Relaxed structures: R-3m B6P(01-12) on I-42d CuGaS2(101)

2 cells of B6P(01-12) on 2 of CuGaS2(101), with [01-1-1] along [010]; the film is strained by +1.4% and −1.8% in the plane and +0.2% along its normal. The learned potential PET-MAD placed the film on the substrate, for up to three pairs of terminations. DFT then relaxed up to 6 Å on each side of the interface, with the rest of the substrate held and the rest of the film rigid, and the same atoms of each slab alone.

The interface (120 B, 20 Cu, 20 Ga, 20 P and 40 S atoms), relaxed in r2SCAN+rVV10:
220
Lattice="5.3055 0 0 0 11.7306 0 0 0 56" pbc="T T F"
S 3.659 1.563 6.992
S 1.006 7.428 6.992
Cu 5.232 0.267 7.546
Cu 2.58 6.132 7.546
Cu 5.001 2.854 8.198
Cu 2.348 8.719 8.198
S 4.074 4.95 8.498
S 1.421 10.816 8.498
Ga 2.738 0.956 8.949
Ga 0.085 6.821 8.949
S 1.361 2.685 9.654
S 4.013 8.55 9.654
Ga 2.645 4.486 10.244
Ga 5.298 10.351 10.244
S 3.971 0.38 10.828
S 1.318 6.245 10.828
Cu 0.001 2.138 11.405
Cu 2.654 8.004 11.405
S 3.982 3.899 12.005
S 1.329 9.764 12.005
Cu 0 5.665 12.596
Cu 2.653 11.53 12.596
S 1.326 1.565 13.186
S 3.979 7.43 13.186
Ga 2.653 3.332 13.779
Ga 0 9.197 13.779
S 1.324 5.098 14.371
S 3.977 10.964 14.371
Ga 0 0.999 14.962
Ga 2.653 6.865 14.962
S 3.979 2.767 15.556
S 1.326 8.632 15.556
Cu 0 4.532 16.145
Cu 2.653 10.397 16.145
S 1.329 0.433 16.737
S 3.982 6.298 16.737
Cu 2.653 2.199 17.328
Cu 0 8.065 17.328
S 1.326 3.964 17.917
S 3.979 9.83 17.917
Ga 2.653 5.732 18.511
Ga 0 11.597 18.511
S 3.977 1.633 19.103
S 1.324 7.498 19.103
Ga 0 3.399 19.694
Ga 2.653 9.264 19.694
S 3.979 5.166 20.288
S 1.326 11.032 20.288
Cu 2.653 1.066 20.877
Cu 0 6.931 20.877
S 1.329 2.832 21.469
S 3.982 8.698 21.469
Cu 2.653 4.599 22.06
Cu 0 10.464 22.06
S 3.979 0.499 22.649
S 1.326 6.364 22.649
Ga 0 2.266 23.243
Ga 2.653 8.131 23.243
S 3.977 4.032 23.835
S 1.324 9.898 23.835
Ga 5.302 5.787 24.374
Ga 2.636 11.676 24.392
S 1.369 1.732 25.028
S 4.009 7.566 25.007
Cu 5.279 9.365 25.604
Cu 2.742 3.451 25.751
S 1.238 5.192 26.126
S 3.971 11.15 26.147
Cu 5.074 1.344 26.527
Cu 2.501 6.974 26.522
S 1.369 8.714 27.284
S 4.053 2.926 27.643
Ga 2.547 10.596 27.85
Ga 5.15 4.863 28.007
S 1.394 0.309 29.037
S 4.047 6.71 28.988
S 1.735 4.783 29.081
Ga 0.32 8.3 29.23
S 4.157 9.995 29.315
Ga 4.194 2.585 30.035
B 2.117 11.598 30.736
B 2.123 5.325 30.788
B 3.667 6.16 30.832
B 3.643 10.741 30.909
B 3.638 0.78 31.014
B 3.661 4.414 31.037
P 1.215 8.459 31.367
P 1.008 2.609 31.473
B 2.194 6.845 31.721
B 2.16 10.098 31.743
B 2.124 1.134 31.907
B 2.143 4.064 31.946
B 4.749 5.447 32.137
B 4.722 11.498 32.153
B 1.192 5.493 32.31
B 1.166 11.445 32.304
B 3.778 6.888 32.487
B 3.742 10.057 32.53
B 3.706 1.097 32.716
B 3.73 4.122 32.731
P 4.785 8.475 32.862
P 4.774 2.603 33.074
B 2.277 6.484 33.484
B 2.25 10.474 33.5
B 2.239 0.594 33.573
B 2.263 4.625 33.584
B 3.772 5.565 33.659
B 3.749 11.394 33.667
B 0.306 2.61 34.728
B 0.285 8.474 34.657
B 1.792 1.678 34.823
B 1.797 3.545 34.828
B 1.797 7.558 34.772
B 1.789 9.397 34.779
P 4.601 5.551 35.379
P 4.596 11.404 35.38
B 0.315 1.241 35.739
B 0.316 3.981 35.739
B 0.315 7.107 35.739
B 0.316 9.846 35.739
B 2.882 2.61 36.024
B 2.882 8.475 36.024
B 4.631 2.611 36.224
B 4.631 8.476 36.224
B 1.89 1.242 36.508
B 1.894 3.978 36.508
B 1.89 7.108 36.508
B 1.894 9.844 36.508
P 2.911 5.544 36.864
P 2.911 11.409 36.864
B 0.413 1.684 37.446
B 0.411 3.537 37.447
B 0.413 7.55 37.446
B 0.411 9.402 37.447
B 1.917 2.611 37.563
B 1.917 8.476 37.563
B 3.743 5.544 38.583
B 3.743 11.409 38.583
B 5.251 0.603 38.698
B 5.246 4.618 38.7
B 5.251 6.468 38.698
B 5.246 10.483 38.7
P 2.749 2.611 39.283
P 2.749 8.476 39.283
B 3.77 1.048 39.637
B 3.768 4.174 39.638
B 3.77 6.913 39.637
B 3.768 10.039 39.638
B 1.03 5.543 39.922
B 1.03 11.408 39.922
B 2.779 5.544 40.122
B 2.779 11.409 40.122
B 0.042 1.046 40.406
B 0.038 4.175 40.406
B 0.042 6.911 40.406
B 0.038 10.04 40.406
P 1.059 2.611 40.762
P 1.059 8.476 40.762
B 3.865 0.604 41.346
B 3.867 4.617 41.344
B 3.865 6.469 41.346
B 3.867 10.482 41.344
B 0.066 5.543 41.462
B 0.066 11.409 41.462
B 1.891 2.611 42.481
B 1.891 8.477 42.481
B 3.394 1.685 42.598
B 3.4 3.536 42.596
B 3.394 7.55 42.598
B 3.4 9.401 42.596
P 0.897 5.544 43.181
P 0.897 11.409 43.181
B 1.917 1.241 43.536
B 1.918 3.981 43.536
B 1.917 7.107 43.536
B 1.918 9.846 43.536
B 4.484 2.61 43.82
B 4.484 8.475 43.82
B 0.928 2.611 44.02
B 0.928 8.476 44.02
B 3.492 1.242 44.305
B 3.496 3.978 44.304
B 3.492 7.108 44.305
B 3.496 9.844 44.304
P 4.516 5.542 44.66
P 4.516 11.407 44.66
B 2.019 1.68 45.236
B 2.018 3.542 45.237
B 2.019 7.545 45.236
B 2.018 9.407 45.237
B 3.505 2.611 45.345
B 3.505 8.477 45.345
B 0.07 5.544 46.376
B 0.07 11.409 46.376
B 1.571 0.605 46.501
B 1.569 4.617 46.504
B 1.571 6.47 46.501
B 1.569 10.482 46.504
P 4.302 2.613 47.067
P 4.302 8.478 47.067
B 0.081 1.107 47.389
B 0.081 4.118 47.392
B 0.081 6.972 47.389
B 0.081 9.983 47.392
B 2.675 5.545 47.718
B 2.675 11.411 47.718
B 4.388 5.546 47.887
B 4.388 11.411 47.887
B 1.702 1.137 48.202
B 1.705 4.087 48.206
B 1.702 7.002 48.202
B 1.705 9.953 48.206
P 2.81 2.61 48.727
P 2.81 8.476 48.727
B 0.239 0.492 48.965
B 0.241 4.736 48.968
B 0.239 6.358 48.965
B 0.241 10.601 48.968
B 1.628 5.547 49.079
B 1.628 11.412 49.079

The strained slab of R-3m B6P(01-12) alone (120 B and 20 P atoms), relaxed in r2SCAN+rVV10:
140
Lattice="5.3055 0 0 0 11.7306 0 0 0 32" pbc="T T F"
B 2.209 5.55 6.906
B 2.209 11.416 6.906
B 3.578 0.481 7.046
B 3.578 4.754 7.045
B 3.578 6.347 7.046
B 3.578 10.62 7.045
P 0.988 2.618 7.272
P 0.988 8.483 7.272
B 2.117 1.14 7.788
B 2.117 4.095 7.788
B 2.117 7.005 7.788
B 2.117 9.961 7.788
B 4.731 5.551 8.154
B 4.731 11.416 8.154
B 1.15 5.55 8.29
B 1.15 11.416 8.29
B 3.734 1.112 8.623
B 3.734 4.123 8.623
B 3.733 6.978 8.623
B 3.734 9.989 8.623
P 4.819 2.618 8.938
P 4.819 8.483 8.938
B 2.247 0.613 9.508
B 2.247 4.622 9.508
B 2.247 6.478 9.508
B 2.247 10.488 9.508
B 3.736 5.55 9.65
B 3.736 11.416 9.65
B 0.287 2.618 10.67
B 0.287 8.483 10.67
B 1.785 1.692 10.781
B 1.785 3.543 10.781
B 1.784 7.557 10.781
B 1.785 9.409 10.781
P 4.587 5.55 11.36
P 4.587 11.416 11.36
B 0.307 1.248 11.718
B 0.309 3.987 11.718
B 0.307 7.114 11.718
B 0.309 9.853 11.718
B 2.875 2.617 12.002
B 2.875 8.482 12.002
B 4.624 2.618 12.202
B 4.624 8.483 12.202
B 1.883 1.249 12.487
B 1.887 3.985 12.486
B 1.883 7.114 12.487
B 1.887 9.85 12.486
P 2.903 5.551 12.842
P 2.903 11.416 12.842
B 0.406 1.691 13.424
B 0.404 3.543 13.426
B 0.406 7.556 13.424
B 0.404 9.409 13.426
B 1.91 2.618 13.542
B 1.91 8.483 13.542
B 3.736 5.551 14.561
B 3.736 11.416 14.561
B 5.244 0.61 14.676
B 5.239 4.625 14.678
B 5.244 6.475 14.676
B 5.239 10.49 14.678
P 2.741 2.618 15.261
P 2.741 8.483 15.261
B 3.762 1.055 15.616
B 3.761 4.181 15.616
B 3.762 6.92 15.616
B 3.761 10.046 15.616
B 1.023 5.55 15.9
B 1.023 11.415 15.9
B 2.772 5.551 16.101
B 2.772 11.416 16.101
B 0.035 1.052 16.385
B 0.031 4.182 16.385
B 0.035 6.918 16.385
B 0.031 10.047 16.385
P 1.052 2.618 16.741
P 1.052 8.483 16.741
B 3.857 0.611 17.324
B 3.86 4.624 17.323
B 3.857 6.476 17.324
B 3.86 10.489 17.323
B 0.058 5.55 17.44
B 0.058 11.415 17.44
B 1.884 2.618 18.46
B 1.884 8.484 18.46
B 3.387 1.692 18.577
B 3.392 3.542 18.575
B 3.387 7.557 18.577
B 3.392 9.408 18.575
P 0.89 5.55 19.16
P 0.89 11.416 19.16
B 1.909 1.248 19.514
B 1.911 3.987 19.514
B 1.909 7.114 19.514
B 1.911 9.853 19.514
B 4.477 2.617 19.799
B 4.477 8.482 19.799
B 0.92 2.618 19.999
B 0.92 8.483 19.999
B 3.485 1.249 20.283
B 3.489 3.985 20.283
B 3.485 7.114 20.283
B 3.489 9.85 20.283
P 4.509 5.549 20.639
P 4.509 11.414 20.639
B 2.012 1.687 21.215
B 2.011 3.549 21.215
B 2.012 7.552 21.215
B 2.011 9.414 21.215
B 3.498 2.618 21.324
B 3.498 8.483 21.324
B 0.063 5.551 22.355
B 0.063 11.416 22.355
B 1.564 0.611 22.48
B 1.562 4.623 22.482
B 1.564 6.477 22.48
B 1.562 10.489 22.482
P 4.295 2.619 23.046
P 4.295 8.485 23.046
B 0.074 1.114 23.367
B 0.073 4.125 23.37
B 0.074 6.979 23.367
B 0.073 9.99 23.37
B 2.668 5.552 23.697
B 2.668 11.417 23.697
B 4.38 5.553 23.865
B 4.38 11.418 23.865
B 1.694 1.144 24.181
B 1.698 4.094 24.184
B 1.694 7.009 24.181
B 1.698 9.959 24.184
P 2.803 2.617 24.705
P 2.803 8.482 24.705
B 0.231 0.499 24.943
B 0.233 4.742 24.946
B 0.231 6.364 24.943
B 0.233 10.608 24.946
B 1.621 5.554 25.058
B 1.621 11.419 25.058

The interface (120 B, 20 Cu, 20 Ga, 20 P and 40 S atoms), relaxed in r2SCAN+rVV10:
220
Lattice="5.3055 0 0 0 11.7306 0 0 0 56" pbc="T T F"
S 3.98 5.031 6.923
S 1.327 10.896 6.923
S 1.266 2.735 7.91
S 3.919 8.601 7.91
Ga 2.272 0.771 8.048
Ga 4.925 6.636 8.048
Ga 2.645 4.394 8.602
Ga 5.298 10.259 8.602
S 4.054 0.371 9.331
S 1.401 6.236 9.331
Cu 0.099 2.175 9.791
Cu 2.752 8.04 9.791
S 3.967 3.873 10.433
S 1.314 9.738 10.433
Cu 5.272 5.646 11.014
Cu 2.62 11.511 11.014
S 1.327 1.569 11.625
S 3.98 7.435 11.625
Ga 2.653 3.332 12.215
Ga 0 9.197 12.215
S 1.324 5.098 12.806
S 3.977 10.964 12.806
Ga 0 0.999 13.398
Ga 2.653 6.865 13.398
S 3.979 2.767 13.991
S 1.326 8.632 13.991
Cu 0 4.532 14.581
Cu 2.653 10.397 14.581
S 1.329 0.433 15.172
S 3.982 6.298 15.172
Cu 2.653 2.199 15.764
Cu 0 8.065 15.764
S 1.326 3.964 16.353
S 3.979 9.83 16.353
Ga 2.653 5.732 16.947
Ga 0 11.597 16.947
S 3.977 1.633 17.538
S 1.324 7.498 17.538
Ga 0 3.399 18.129
Ga 2.653 9.264 18.129
S 3.979 5.166 18.723
S 1.326 11.032 18.723
Cu 2.653 1.066 19.312
Cu 0 6.931 19.312
S 1.329 2.832 19.904
S 3.982 8.698 19.904
Cu 2.653 4.599 20.495
Cu 0 10.464 20.495
S 3.979 0.499 21.085
S 1.326 6.364 21.085
Ga 0 2.266 21.678
Ga 2.653 8.131 21.678
S 3.977 4.032 22.27
S 1.324 9.898 22.27
Ga 0 5.798 22.861
Ga 2.653 11.664 22.861
S 1.326 1.701 23.455
S 3.979 7.566 23.455
Cu 2.653 3.466 24.044
Cu 0 9.331 24.044
S 1.32 5.244 24.592
S 3.981 11.104 24.663
Cu 2.627 7.017 25.213
Cu 0.108 1.064 25.303
S 4.025 2.839 25.729
S 1.312 8.775 25.843
Ga 5.173 4.745 26.286
Ga 2.675 10.506 26.449
S 3.852 6.418 27.026
S 1.359 0.54 27.169
Ga 2.693 2.402 27.513
Ga 5.295 8.072 27.602
S 1.368 4.22 27.872
S 4.079 10.002 28.226
Cu 5.214 0.072 29.097
Cu 0.636 2.513 29.142
S 1.316 7.367 29.285
S 3.757 3.185 29.415
Cu 2.668 5.293 29.678
Cu 2.695 9.256 29.818
B 0.249 1.311 30.803
B 0.192 7.243 30.826
B 4.132 0.489 31.001
B 4.044 2.202 30.991
B 3.964 6.381 31.014
B 3.971 8.068 31.037
P 1.304 4.352 31.43
P 1.314 10.108 31.418
B 0.264 2.76 31.82
B 0.162 5.817 31.856
B 0.167 8.634 31.876
B 0.261 11.655 31.873
B 2.947 1.327 32.15
B 2.905 7.215 32.247
B 1.216 1.331 32.331
B 1.147 7.221 32.367
B 3.938 2.751 32.624
B 3.953 11.653 32.629
B 3.906 5.825 32.68
B 3.904 8.604 32.697
P 2.874 4.282 33.006
P 2.873 10.143 33.015
B 0.121 2.27 33.536
B 0.118 0.408 33.572
B 0.079 6.291 33.575
B 0.078 8.137 33.583
B 3.923 1.339 33.667
B 3.891 7.211 33.739
B 2.067 4.275 34.728
B 2.064 10.147 34.731
B 0.566 3.351 34.828
B 0.561 5.202 34.833
B 0.561 9.219 34.839
B 0.562 11.069 34.843
P 3.067 1.343 35.4
P 3.058 7.209 35.438
B 2.04 2.907 35.775
B 2.039 5.646 35.775
B 2.04 8.772 35.775
B 2.039 11.512 35.775
B 4.778 4.276 36.059
B 4.778 10.141 36.059
B 3.029 4.277 36.26
B 3.029 10.142 36.26
B 0.465 2.908 36.544
B 0.461 5.644 36.544
B 0.465 8.773 36.544
B 0.461 11.509 36.544
P 4.75 1.344 36.9
P 4.75 7.21 36.9
B 1.942 3.35 37.482
B 1.944 5.202 37.483
B 1.942 9.215 37.482
B 1.944 11.068 37.483
B 0.437 4.276 37.599
B 0.437 10.142 37.599
B 3.917 1.345 38.619
B 3.917 7.21 38.619
B 2.414 0.418 38.736
B 2.409 2.269 38.734
B 2.414 6.283 38.736
B 2.409 8.134 38.734
P 4.912 4.277 39.319
P 4.912 10.142 39.319
B 3.891 2.714 39.673
B 3.892 5.84 39.673
B 3.891 8.579 39.673
B 3.892 11.705 39.673
B 1.325 1.343 39.958
B 1.325 7.208 39.958
B 4.881 1.344 40.158
B 4.881 7.209 40.158
B 2.313 2.711 40.442
B 2.317 5.84 40.442
B 2.313 8.577 40.442
B 2.317 11.706 40.442
P 1.296 4.277 40.798
P 1.296 10.142 40.798
B 3.793 0.417 41.38
B 3.796 2.27 41.382
B 3.793 6.282 41.38
B 3.796 8.135 41.382
B 2.289 1.344 41.498
B 2.289 7.209 41.498
B 0.463 4.277 42.517
B 0.463 10.142 42.517
B 4.266 3.351 42.634
B 4.261 5.201 42.632
B 4.266 9.216 42.634
B 4.261 11.066 42.632
P 1.458 1.344 43.217
P 1.458 7.209 43.217
B 0.438 2.907 43.572
B 0.437 5.646 43.572
B 0.438 8.772 43.572
B 0.437 11.512 43.572
B 3.176 4.276 43.856
B 3.176 10.141 43.856
B 1.427 4.277 44.056
B 1.427 10.142 44.056
B 4.168 2.908 44.341
B 4.164 5.644 44.34
B 4.168 8.773 44.341
B 4.164 11.509 44.34
P 3.144 1.342 44.696
P 3.144 7.208 44.696
B 0.336 3.346 45.272
B 0.337 5.207 45.272
B 0.336 9.211 45.272
B 0.337 11.073 45.272
B 4.155 4.277 45.381
B 4.155 10.142 45.381
B 2.284 1.344 46.412
B 2.284 7.21 46.412
B 0.785 0.417 46.539
B 0.783 2.27 46.537
B 0.785 6.282 46.539
B 0.783 8.136 46.537
P 3.358 4.278 47.103
P 3.358 10.143 47.103
B 2.274 2.773 47.425
B 2.274 5.783 47.428
B 2.274 8.638 47.425
B 2.274 11.649 47.428
B 4.985 1.346 47.754
B 4.985 7.211 47.754
B 3.272 1.346 47.923
B 3.272 7.212 47.923
B 0.653 2.802 48.238
B 0.65 5.753 48.241
B 0.653 8.668 48.238
B 0.65 11.618 48.241
P 4.85 4.276 48.763
P 4.85 10.141 48.763
B 2.114 0.536 49.003
B 2.116 2.158 49.001
B 2.114 6.401 49.003
B 2.116 8.023 49.001
B 0.726 1.347 49.115
B 0.726 7.213 49.115
